Relaxed structures from a DFT study of these cases:
- a regular Si-Si bond with added 2 F near the interface of SiO2 on Si(001) (model 2)
- a regular Si-Si bond near the interface of SiO2 on Si(001) (model 2)

They can include metastable forms and reference structures, such as a clean host or a free molecule. Learned potentials proposed many of the starting structures, and made any amorphous part.

A periodic cell (FH6O84Si167, net moment 1 μB), relaxed in r2SCAN:
258
Lattice="12.1738 0 0 0 12.1738 0 0.0833 -0.0539 29.9199" pbc="T T T"
H 12.095 8.169 0.041
Si 9.047 6.941 0.2
Si 7.016 10.744 0.527
Si 4.093 5.238 0.658
O 7.826 7.921 0.652
Si 0.919 0.404 0.809
O 8.581 5.56 0.907
O 3.838 6.787 1.048
H 3.513 1.223 1.103
Si 10.048 3.002 1.08
Si 11.139 7.744 1.079
O 2.031 11.418 1.128
Si 4.898 1.751 1.207
Si 0.01 4.092 1.212
Si 10.896 11.636 1.247
Si 7.288 8.837 1.922
O 2.968 9.093 1.867
Si 6.134 0.046 2.202
Si 8.714 4.582 2.216
Si 1.116 2.327 2.291
Si 4.72 3.748 2.36
Si 3.517 7.643 2.402
Si 10.968 9.642 2.447
Si 2.495 10.556 2.439
Si 9.905 1.141 2.468
Si 12.034 6.063 2.454
Si 6.721 4.265 3.523
Si 5.564 7.995 3.493
Si 7.915 0.655 3.625
Si 8.999 9.187 3.596
Si 4.338 11.489 3.601
Si 2.941 2.995 3.671
Si 1.775 6.671 3.696
Si 10.248 5.454 3.805
Si 0.613 10.203 3.804
Si 11.627 1.803 3.865
Si 6.105 6.12 4.881
Si 3.66 1.151 4.962
Si 7.293 2.471 4.977
Si 2.368 4.829 5.037
Si 9.597 7.352 5.012
Si 4.918 9.708 5.005
Si 8.47 10.985 5.007
Si 10.95 3.651 5.143
Si 0.02 12.079 5.098
Si 1.198 8.422 5.161
Si 5.473 1.824 6.337
Si 4.268 5.47 6.292
Si 1.866 0.518 6.375
Si 9.092 3.03 6.417
Si 7.828 6.7 6.389
Si 11.447 7.897 6.392
Si 3.087 9.085 6.398
Si 6.683 10.353 6.396
Si 10.315 11.53 6.393
Si 0.595 4.262 6.474
Si 6.078 0.008 7.731
Si 9.718 1.185 7.748
Si 1.205 2.351 7.711
Si 4.865 3.652 7.7
Si 3.668 7.261 7.736
Si 8.47 4.874 7.752
Si 12.084 6.095 7.766
Si 7.264 8.525 7.761
Si 10.921 9.725 7.774
Si 2.471 10.909 7.77
Si 3.035 2.95 9.024
Si 1.763 6.768 9.04
Si 7.903 0.577 9.103
Si 11.56 1.772 9.105
Si 6.666 4.237 9.125
Si 10.29 5.458 9.143
Si 5.451 7.917 9.134
Si 9.096 9.118 9.122
Si 0.61 10.33 9.112
Si 4.281 11.572 9.121
Si 1.891 4.691 10.041
Si 10.834 3.564 10.441
Si 3.65 1.202 10.494
Si 7.248 2.373 10.462
Si 6.185 6.126 10.463
Si 9.748 7.326 10.487
Si 1.235 8.54 10.507
Si 4.879 9.763 10.489
Si 8.524 10.947 10.487
Si 12.178 12.134 10.5
F 3.233 5.071 11.298
Si 9.053 2.937 11.823
Si 0.441 4.204 11.781
Si 6.702 10.375 11.848
Si 1.842 0.565 11.868
Si 5.468 1.794 11.873
Si 7.964 6.748 11.88
Si 11.56 7.945 11.853
Si 3.062 9.195 11.864
Si 10.36 11.502 11.87
Si 4.641 5.604 12.107
Si 1.253 2.455 13.121
Si 8.523 4.823 13.112
Si 12.138 6.071 13.123
Si 9.718 1.133 13.215
Si 3.746 7.429 13.237
Si 7.376 8.62 13.235
Si 5.015 3.627 13.287
Si 10.993 9.727 13.322
Si 2.438 10.952 13.346
Si 6.042 12.135 13.272
Si 1.826 6.732 14.377
Si 11.616 1.798 14.45
Si 3.092 3.065 14.493
Si 10.297 5.434 14.478
Si 7.886 0.519 14.611
Si 6.826 4.261 14.62
Si 5.573 8.019 14.586
Si 9.161 9.172 14.718
Si 0.613 10.348 14.764
Si 4.275 11.512 14.755
Si 2.562 4.992 15.706
Si 10.995 3.601 15.785
Si 7.448 2.421 15.913
Si 6.382 6.22 15.858
Si 9.423 7.119 15.887
Si 12.171 0.145 16.017
Si 3.676 1.301 15.952
Si 1.175 8.349 15.968
Si 4.881 9.614 16.17
Si 8.512 10.991 16.171
O 7.895 6.674 16.481
Si 0.627 4.491 16.961
Si 4.236 6.048 17.048
Si 11.508 7.297 17.135
Si 5.572 1.991 17.212
Si 9.401 2.598 17.218
Si 10.136 0.271 17.263
Si 1.812 0.918 17.343
Si 3.223 8.237 17.304
O 12.141 5.862 17.612
Si 6.779 9.984 17.578
O 5.317 3.351 18.068
H 2.19 11.963 18.231
O 5.979 0.861 18.297
Si 1.468 3 18.519
O 11.352 8.105 18.53
O 9.191 3.387 18.668
Si 4.271 4.408 18.709
O 2.991 8.531 18.909
O 2.897 3.607 19.052
Si 6.03 11.615 19.054
O 9.891 10.164 19.203
O 8.849 7.833 19.422
Si 7.299 8.393 19.366
Si 10.497 11.65 19.42
O 6.261 7.131 19.504
Si 10.251 8.642 19.56
O 4.542 11.328 19.64
O 0.472 2.908 19.796
O 12.067 11.662 19.873
O 4.893 4.933 20.106
Si 8.928 3.224 20.262
O 7.06 11.722 20.305
O 7.907 1.998 20.497
Si 2.937 8.321 20.517
H 7.095 9.2 20.592
O 9.657 0.085 20.668
Si 5.389 6.366 20.66
O 2.337 0.017 20.805
Si 8.132 0.494 21.046
O 10.324 2.892 21.001
O 8.259 4.516 20.982
O 4.075 7.26 20.999
O 1.442 7.892 20.955
O 10.977 8.652 20.993
Si 3.659 11.255 20.988
Si 11.911 2.739 21.217
O 3.236 9.725 21.243
Si 0.763 12.086 21.186
Si 12.197 7.89 21.736
O 0.177 1.292 21.785
O 11.712 6.353 21.803
O 6.323 6.007 21.942
O 4.559 11.718 22.237
O 0.167 3.838 22.302
Si 7.349 4.795 22.31
O 0.669 10.952 22.307
H 7.962 0.396 22.497
O 6.592 3.42 22.744
Si 12.023 5.272 22.951
O 0.116 8.608 23.196
O 8.254 5.225 23.589
Si 12.224 10.187 23.57
O 4.96 1.583 23.749
O 1.158 5.796 23.717
Si 4.595 0.016 23.776
O 10.713 10.736 23.783
O 10.826 5.277 24.017
Si 6.117 2.642 24.088
O 3.136 11.918 24.425
Si 9.432 4.777 24.614
O 5.707 11.408 24.633
O 9.55 3.162 24.719
O 7.331 1.841 24.817
O 8.202 10.636 24.756
O 5.603 6.355 24.947
O 6.313 8.882 24.942
O 0.962 10.481 24.883
O 3.241 5.202 25.004
Si 9.724 11.085 25.016
O 5.504 3.745 25.087
O 9.666 0.527 25.225
Si 1.659 5.398 25.186
Si 6.725 10.392 25.343
Si 8.833 1.904 25.433
Si 4.747 5.095 25.495
Si 2.386 10.973 25.494
O 0.976 3.972 25.595
Si 6.046 7.602 25.873
O 3.316 9.705 25.875
O 9.21 5.444 26.075
O 1.293 6.612 26.198
O 10.3 10.164 26.212
O 2.911 2.451 26.561
O 7.385 7.243 26.704
O 0.449 1.549 26.802
Si 1.373 2.905 26.759
O 4.86 7.907 26.929
O 2.148 11.746 26.891
O 8.761 2.224 27.012
O 6.676 10.533 26.974
O 4.726 5.162 27.112
H 3.62 2.657 27.179
Si 8.276 6.02 27.265
Si 3.732 8.996 27.281
O 12.019 8.497 27.487
Si 1.095 7.427 27.586
Si 11.122 9.865 27.561
Si 0.893 0.227 27.664
O 7.3 4.813 27.755
O 11.994 11.206 27.839
O 2.426 8.296 27.927
O 5.426 2.917 28.072
O 1.121 3.691 28.133
Si 5.766 4.51 28.148
O 5.502 0.295 28.246
O 4.415 10.056 28.31
Si 5.831 10.868 28.347
O 9.269 0.142 28.482
Si 8.867 1.712 28.526
O 9.146 6.59 28.511
O 0.919 6.277 28.732
O 9.996 9.777 28.749
Si 5.856 1.672 29.032
O 1.254 0.745 29.16
O 7.449 1.818 29.291
Si 1.3 4.78 29.291
O 9.872 2.638 29.388
O 5.483 5.124 29.607
Si 9.382 11.084 29.571
O 2.874 4.702 29.736

A periodic cell (FH6O84Si167, net moment 1 μB), relaxed in r2SCAN:
258
Lattice="12.1738 0 0 0 12.1738 0 0.0833 -0.0539 29.9199" pbc="T T T"
H 12.123 8.175 0.052
Si 9.072 6.934 0.2
Si 7.033 10.735 0.527
Si 4.111 5.221 0.661
O 7.847 7.903 0.663
Si 0.936 0.388 0.814
O 8.627 5.546 0.905
H 3.53 1.204 1.097
Si 10.083 2.989 1.08
O 3.856 6.77 1.054
Si 11.163 7.744 1.082
O 2.045 11.404 1.147
Si 4.915 1.732 1.211
Si 0.039 4.082 1.216
Si 10.919 11.618 1.262
Si 7.316 8.833 1.925
O 2.975 9.075 1.869
Si 6.152 0.028 2.21
Si 8.748 4.565 2.213
Si 1.138 2.31 2.288
Si 4.74 3.73 2.362
Si 3.537 7.631 2.405
Si 9.932 1.13 2.475
Si 12.049 6.056 2.452
Si 10.998 9.628 2.475
Si 2.516 10.538 2.452
Si 6.754 4.246 3.503
Si 5.591 7.997 3.483
Si 7.938 0.651 3.622
Si 9.025 9.176 3.614
Si 4.355 11.462 3.617
Si 2.957 2.967 3.665
Si 1.786 6.658 3.69
Si 10.272 5.443 3.814
Si 0.648 10.195 3.842
Si 11.655 1.798 3.873
Si 6.151 6.114 4.837
Si 3.684 1.131 4.974
Si 7.313 2.462 4.978
Si 2.378 4.807 5.011
Si 9.624 7.335 5.036
Si 4.94 9.675 5.033
Si 8.495 10.988 5.007
Si 0.051 12.082 5.131
Si 10.979 3.644 5.158
Si 1.235 8.387 5.191
Si 4.304 5.456 6.18
Si 5.495 1.804 6.337
Si 1.897 0.541 6.417
Si 9.11 3.029 6.419
Si 7.839 6.694 6.399
Si 11.479 7.884 6.422
Si 3.118 9.03 6.442
Si 6.712 10.358 6.396
Si 10.33 11.536 6.404
Si 0.622 4.265 6.488
Si 6.098 -0.001 7.739
Si 4.877 3.639 7.676
Si 9.731 1.191 7.762
Si 1.243 2.379 7.774
Si 8.484 4.862 7.761
Si 12.096 6.085 7.811
Si 7.312 8.548 7.759
Si 10.946 9.729 7.782
Si 2.494 10.882 7.783
Si 3.74 7.068 7.892
F 4.176 5.669 8.875
Si 7.913 0.587 9.115
Si 11.568 1.788 9.12
Si 3.047 3.044 9.11
Si 6.675 4.251 9.119
Si 1.714 6.769 9.145
Si 5.513 8.026 9.149
Si 9.123 9.13 9.131
Si 0.613 10.357 9.12
Si 4.285 11.597 9.124
Si 10.285 5.461 9.157
Si 3.649 1.221 10.493
Si 7.281 2.398 10.464
Si 10.926 3.606 10.47
Si 2.392 4.891 10.466
Si 6.109 6.134 10.484
Si 9.72 7.323 10.501
Si 1.183 8.574 10.537
Si 4.874 9.809 10.52
Si 8.524 10.952 10.498
Si 12.183 12.153 10.517
Si 9.101 2.97 11.821
Si 0.571 4.255 11.808
Si 4.256 5.505 11.817
Si 1.848 0.576 11.882
Si 5.471 1.813 11.867
Si 7.909 6.747 11.87
Si 11.519 7.957 11.881
Si 3.035 9.198 11.871
Si 6.699 10.399 11.869
Si 10.355 11.516 11.881
Si 8.496 4.836 13.104
Si 12.107 6.08 13.146
Si 9.702 1.148 13.22
Si 1.235 2.447 13.152
Si 4.892 3.681 13.178
Si 3.678 7.346 13.152
Si 7.346 8.615 13.236
Si 6.029 -0.017 13.278
Si 10.96 9.737 13.345
Si 2.42 10.954 13.356
Si 1.789 6.751 14.389
Si 11.588 1.801 14.464
Si 3.072 3.051 14.503
Si 6.73 4.282 14.535
Si 10.259 5.439 14.484
Si 5.506 7.974 14.52
Si 7.863 0.539 14.616
Si 9.122 9.182 14.728
Si 0.589 10.357 14.778
Si 4.259 11.515 14.755
Si 2.533 4.992 15.698
Si 10.964 3.609 15.788
Si 6.342 6.215 15.825
Si 7.393 2.465 15.867
Si 9.389 7.124 15.888
Si 12.138 0.151 16.032
Si 3.658 1.296 15.965
Si 1.148 8.359 15.984
Si 4.851 9.582 16.124
Si 8.475 11 16.175
O 7.854 6.667 16.452
Si 0.603 4.492 16.96
Si 4.211 6.04 17.039
Si 11.479 7.297 17.142
Si 5.556 1.997 17.205
Si 9.347 2.616 17.2
Si 10.091 0.286 17.268
Si 1.788 0.917 17.35
Si 3.203 8.233 17.297
O 12.116 5.862 17.613
Si 6.738 9.963 17.555
O 5.297 3.336 18.095
H 2.159 11.961 18.239
O 6.019 0.854 18.255
Si 1.446 3.001 18.517
O 11.33 8.096 18.543
O 9.14 3.39 18.659
Si 4.25 4.407 18.711
O 3.002 8.54 18.903
Si 6.013 11.614 19.025
O 2.871 3.613 19.052
O 9.883 10.168 19.199
O 8.827 7.844 19.432
Si 7.273 8.392 19.359
Si 10.473 11.659 19.424
O 6.248 7.12 19.505
Si 10.232 8.647 19.567
O 4.518 11.381 19.62
O 0.452 2.904 19.796
O 12.046 11.671 19.874
O 4.861 4.939 20.111
Si 8.897 3.219 20.255
O 7.051 11.706 20.272
O 7.881 1.991 20.501
Si 2.937 8.339 20.51
H 7.053 9.205 20.577
O 9.635 0.078 20.681
Si 5.372 6.367 20.663
O 2.318 0.036 20.805
O 1.437 7.918 20.943
Si 8.103 0.482 21.038
O 10.3 2.89 20.984
O 8.236 4.512 20.981
O 4.067 7.275 21.007
O 10.961 8.656 21
Si 3.647 11.282 20.973
Si 11.885 2.738 21.213
O 3.239 9.747 21.226
Si 0.744 12.094 21.186
Si 12.195 7.9 21.729
O 0.149 1.294 21.79
O 11.725 6.358 21.798
O 6.304 6.003 21.947
O 4.554 11.74 22.222
O 0.141 3.837 22.298
Si 7.336 4.795 22.313
O 0.665 10.956 22.305
H 7.91 0.373 22.486
O 6.585 3.418 22.755
Si 12.021 5.274 22.947
O 0.121 8.608 23.193
O 8.25 5.223 23.587
Si 12.229 10.186 23.569
O 1.163 5.779 23.717
Si 4.598 0.012 23.768
O 4.963 1.578 23.765
O 10.718 10.732 23.787
O 10.823 5.289 24.013
Si 6.12 2.638 24.1
O 3.142 11.908 24.42
Si 9.433 4.78 24.609
O 5.712 11.392 24.613
O 9.554 3.165 24.72
O 7.339 1.838 24.824
O 8.21 10.632 24.757
O 6.324 8.871 24.941
O 0.968 10.476 24.883
O 3.248 5.196 25.014
O 5.613 6.344 24.957
Si 9.73 11.083 25.019
O 5.51 3.736 25.105
O 9.674 0.525 25.225
Si 1.663 5.385 25.186
Si 6.73 10.384 25.334
Si 8.843 1.903 25.434
Si 4.753 5.087 25.507
Si 2.394 10.965 25.491
O 0.985 3.957 25.596
Si 6.056 7.595 25.877
O 3.325 9.697 25.872
O 9.214 5.447 26.072
O 1.293 6.598 26.199
O 10.305 10.164 26.219
O 2.922 2.445 26.566
O 7.392 7.242 26.713
O 0.461 1.538 26.811
Si 1.383 2.895 26.762
O 4.869 7.902 26.931
O 2.162 11.737 26.889
O 8.779 2.215 27.017
O 6.678 10.528 26.966
O 4.736 5.155 27.125
H 3.629 2.644 27.19
Si 8.288 6.019 27.267
Si 3.739 8.99 27.279
O 12.025 8.485 27.486
Si 1.102 7.418 27.585
Si 11.133 9.856 27.562
Si 0.909 0.213 27.667
O 7.315 4.81 27.758
O 12.01 11.192 27.843
O 2.433 8.29 27.923
O 5.447 2.909 28.081
O 1.13 3.684 28.135
Si 5.782 4.502 28.154
O 5.519 0.287 28.251
O 4.423 10.051 28.31
Si 5.841 10.859 28.344
O 9.3 0.135 28.495
Si 8.891 1.704 28.529
O 9.163 6.589 28.511
O 0.935 6.27 28.736
O 10.011 9.767 28.756
Si 5.879 1.662 29.037
O 1.274 0.724 29.165
O 7.473 1.805 29.295
Si 1.321 4.773 29.291
O 9.898 2.629 29.39
O 5.505 5.112 29.617
Si 9.401 11.073 29.58
O 2.896 4.691 29.729

A periodic cell (FH6O84Si167, charge +1), relaxed in r2SCAN:
258
Lattice="12.1738 0 0 0 12.1738 0 0.0833 -0.0539 29.9199" pbc="T T T"
H 12.131 8.194 0.048
Si 9.063 6.975 0.191
Si 7.015 10.775 0.513
Si 4.101 5.272 0.648
O 7.847 7.973 0.62
Si 0.927 0.43 0.793
O 8.588 5.624 0.949
O 3.855 6.824 1.035
H 3.521 1.257 1.113
Si 10.05 3.03 1.075
Si 11.158 7.779 1.072
O 2.039 11.445 1.116
Si 4.905 1.794 1.193
Si 0.015 4.117 1.199
Si 10.898 11.674 1.239
Si 7.298 8.867 1.899
O 2.982 9.125 1.876
Si 6.15 0.094 2.179
Si 8.725 4.608 2.223
Si 1.125 2.355 2.28
Si 4.729 3.786 2.354
Si 12.04 6.086 2.445
Si 3.534 7.67 2.392
Si 10.981 9.682 2.438
Si 2.511 10.595 2.428
Si 9.916 1.177 2.477
Si 6.728 4.287 3.527
Si 5.583 8.011 3.483
Si 7.92 0.684 3.622
Si 9.006 9.218 3.575
Si 4.358 11.542 3.571
Si 2.95 3.026 3.659
Si 1.785 6.695 3.678
Si 10.27 5.468 3.812
Si 0.625 10.259 3.794
Si 11.646 1.835 3.865
Si 6.114 6.136 4.893
Si 3.674 1.189 4.958
Si 7.301 2.495 4.985
Si 2.38 4.858 5.028
Si 9.588 7.375 4.985
Si 4.956 9.764 4.953
Si 8.48 11.009 4.997
Si 1.208 8.462 5.122
Si 0.043 12.128 5.119
Si 10.974 3.671 5.163
Si 5.478 1.843 6.346
Si 4.264 5.488 6.304
Si 11.439 7.957 6.34
Si 3.103 9.187 6.306
Si 1.89 0.599 6.404
Si 9.108 3.046 6.421
Si 7.846 6.711 6.395
Si 6.699 10.367 6.39
Si 10.321 11.564 6.383
Si 0.628 4.3 6.487
Si 3.707 7.386 7.632
Si 6.095 0.014 7.731
Si 4.877 3.664 7.734
Si 12.04 6.161 7.708
Si 9.727 1.203 7.756
Si 1.244 2.416 7.788
Si 8.499 4.88 7.761
Si 7.263 8.53 7.762
Si 10.909 9.752 7.76
Si 2.479 10.95 7.756
Si 1.687 7.136 8.8
Si 7.92 0.571 9.111
Si 11.574 1.781 9.115
Si 3.123 2.861 9.14
Si 6.698 4.224 9.13
Si 5.452 7.891 9.135
Si 9.095 9.119 9.118
Si 0.595 10.386 9.083
Si 4.315 11.501 9.112
Si 10.316 5.478 9.158
F 2.212 5.676 9.614
Si 3.709 1.072 10.534
Si 7.297 2.366 10.475
Si 10.946 3.596 10.457
Si 6.092 6.059 10.473
Si 9.706 7.317 10.491
Si 1.186 8.621 10.525
Si 4.886 9.713 10.501
Si 8.524 10.934 10.495
Si 12.182 12.149 10.519
Si 2.585 4.425 10.778
Si 9.126 2.943 11.822
Si 1.862 0.51 11.896
Si 5.511 1.744 11.892
Si 0.559 4.161 11.883
Si 4.353 5.418 11.925
Si 7.9 6.708 11.859
Si 11.529 7.914 11.856
Si 3.057 9.155 11.871
Si 6.705 10.339 11.857
Si 10.363 11.479 11.878
Si 8.505 4.803 13.101
Si 9.717 1.108 13.222
Si 1.255 2.355 13.21
Si 12.134 6.053 13.15
Si 3.679 7.301 13.165
Si 7.353 8.572 13.236
Si 4.95 3.578 13.255
Si 10.98 9.695 13.338
Si 6.048 12.085 13.291
Si 2.432 10.896 13.377
Si 1.804 6.704 14.41
Si 11.591 1.733 14.497
Si 3.094 2.992 14.548
Si 10.276 5.399 14.478
Si 5.519 7.93 14.528
Si 7.884 0.484 14.62
Si 6.781 4.228 14.575
Si 9.139 9.136 14.723
Si 0.597 10.303 14.791
Si 4.273 11.465 14.771
Si 2.548 4.947 15.717
Si 10.976 3.566 15.792
Si 6.354 6.172 15.839
Si 7.421 2.404 15.885
Si 9.407 7.084 15.892
Si 3.674 1.234 16.003
Si 1.158 8.312 16.002
Si 12.148 0.089 16.06
Si 4.864 9.537 16.138
Si 8.494 10.952 16.183
O 7.87 6.63 16.448
Si 0.613 4.442 16.973
Si 4.225 6 17.056
Si 5.579 1.954 17.225
Si 9.367 2.568 17.216
Si 11.486 7.249 17.16
Si 10.102 0.238 17.287
Si 3.214 8.194 17.314
Si 1.796 0.858 17.378
O 12.123 5.812 17.619
Si 6.752 9.925 17.566
O 5.319 3.301 18.098
O 6.061 0.819 18.271
H 2.16 11.894 18.259
Si 1.457 2.952 18.534
O 11.332 8.049 18.555
O 9.15 3.346 18.664
Si 4.266 4.363 18.723
O 3.001 8.512 18.912
O 2.889 3.56 19.047
Si 6.029 11.579 19.043
O 9.89 10.132 19.191
O 8.831 7.808 19.44
Si 7.277 8.352 19.369
Si 10.479 11.62 19.445
O 6.242 7.088 19.492
Si 10.235 8.613 19.578
O 4.527 11.362 19.619
O 0.463 2.879 19.809
O 12.052 11.647 19.883
O 4.865 4.906 20.12
Si 8.904 3.184 20.265
O 7.062 11.663 20.292
O 7.891 1.952 20.509
Si 2.941 8.319 20.525
H 7.051 9.165 20.586
O 9.639 0.034 20.701
Si 5.372 6.341 20.664
O 2.323 0.011 20.8
O 10.308 2.853 20.988
O 8.245 4.484 20.976
O 4.066 7.245 21.006
O 1.44 7.914 20.962
O 10.965 8.646 21.006
Si 3.657 11.266 20.978
Si 8.109 0.447 21.059
Si 11.893 2.715 21.228
O 3.264 9.727 21.23
Si 0.753 12.07 21.196
Si 12.194 7.888 21.744
O 0.162 1.272 21.802
O 11.721 6.346 21.79
O 6.317 5.991 21.938
O 4.558 11.743 22.22
O 0.138 3.824 22.304
Si 7.348 4.783 22.308
O 0.674 10.929 22.309
H 7.913 0.346 22.506
O 6.592 3.412 22.752
Si 12.021 5.268 22.944
O 0.105 8.596 23.209
O 8.259 5.231 23.575
Si 12.223 10.177 23.578
O 1.165 5.787 23.699
Si 4.589 0.023 23.766
O 4.952 1.59 23.762
O 10.716 10.739 23.786
O 10.83 5.293 24.017
Si 6.113 2.645 24.099
O 3.129 11.914 24.408
Si 9.435 4.787 24.605
O 5.703 11.409 24.616
O 9.548 3.172 24.706
O 7.328 1.844 24.828
O 8.204 10.654 24.753
O 5.621 6.365 24.95
O 6.325 8.892 24.943
O 0.961 10.473 24.89
O 3.248 5.226 25
Si 9.726 11.099 25.015
O 5.504 3.755 25.092
O 9.672 0.541 25.224
Si 1.664 5.413 25.174
Si 6.726 10.406 25.334
Si 8.837 1.916 25.427
Si 4.753 5.112 25.491
Si 2.387 10.975 25.488
O 0.984 3.989 25.595
Si 6.059 7.614 25.876
O 3.325 9.713 25.872
O 9.21 5.454 26.067
O 1.29 6.632 26.179
O 10.295 10.182 26.22
O 2.918 2.453 26.548
Si 1.384 2.917 26.749
O 7.396 7.26 26.714
O 0.454 1.564 26.793
O 4.872 7.92 26.932
O 2.152 11.756 26.882
O 8.773 2.247 27.007
O 6.671 10.558 26.967
O 4.729 5.183 27.11
H 3.634 2.673 27.153
Si 8.287 6.031 27.262
Si 3.738 9.004 27.276
O 12.022 8.514 27.485
Si 1.097 7.443 27.569
Si 11.128 9.883 27.559
Si 0.9 0.242 27.652
O 7.308 4.828 27.756
O 11.999 11.225 27.841
O 2.432 8.303 27.92
O 5.431 2.938 28.058
O 1.145 3.697 28.132
Si 5.771 4.53 28.139
O 5.488 0.314 28.246
O 4.415 10.067 28.311
Si 5.823 10.889 28.334
O 9.275 0.161 28.473
Si 8.87 1.73 28.516
O 9.163 6.589 28.513
O 0.916 6.29 28.715
O 10.009 9.795 28.758
Si 5.857 1.694 29.015
O 1.261 0.767 29.148
O 7.45 1.828 29.279
Si 1.307 4.8 29.275
O 9.871 2.652 29.391
O 5.49 5.14 29.602
Si 9.386 11.106 29.562
O 2.875 4.735 29.744
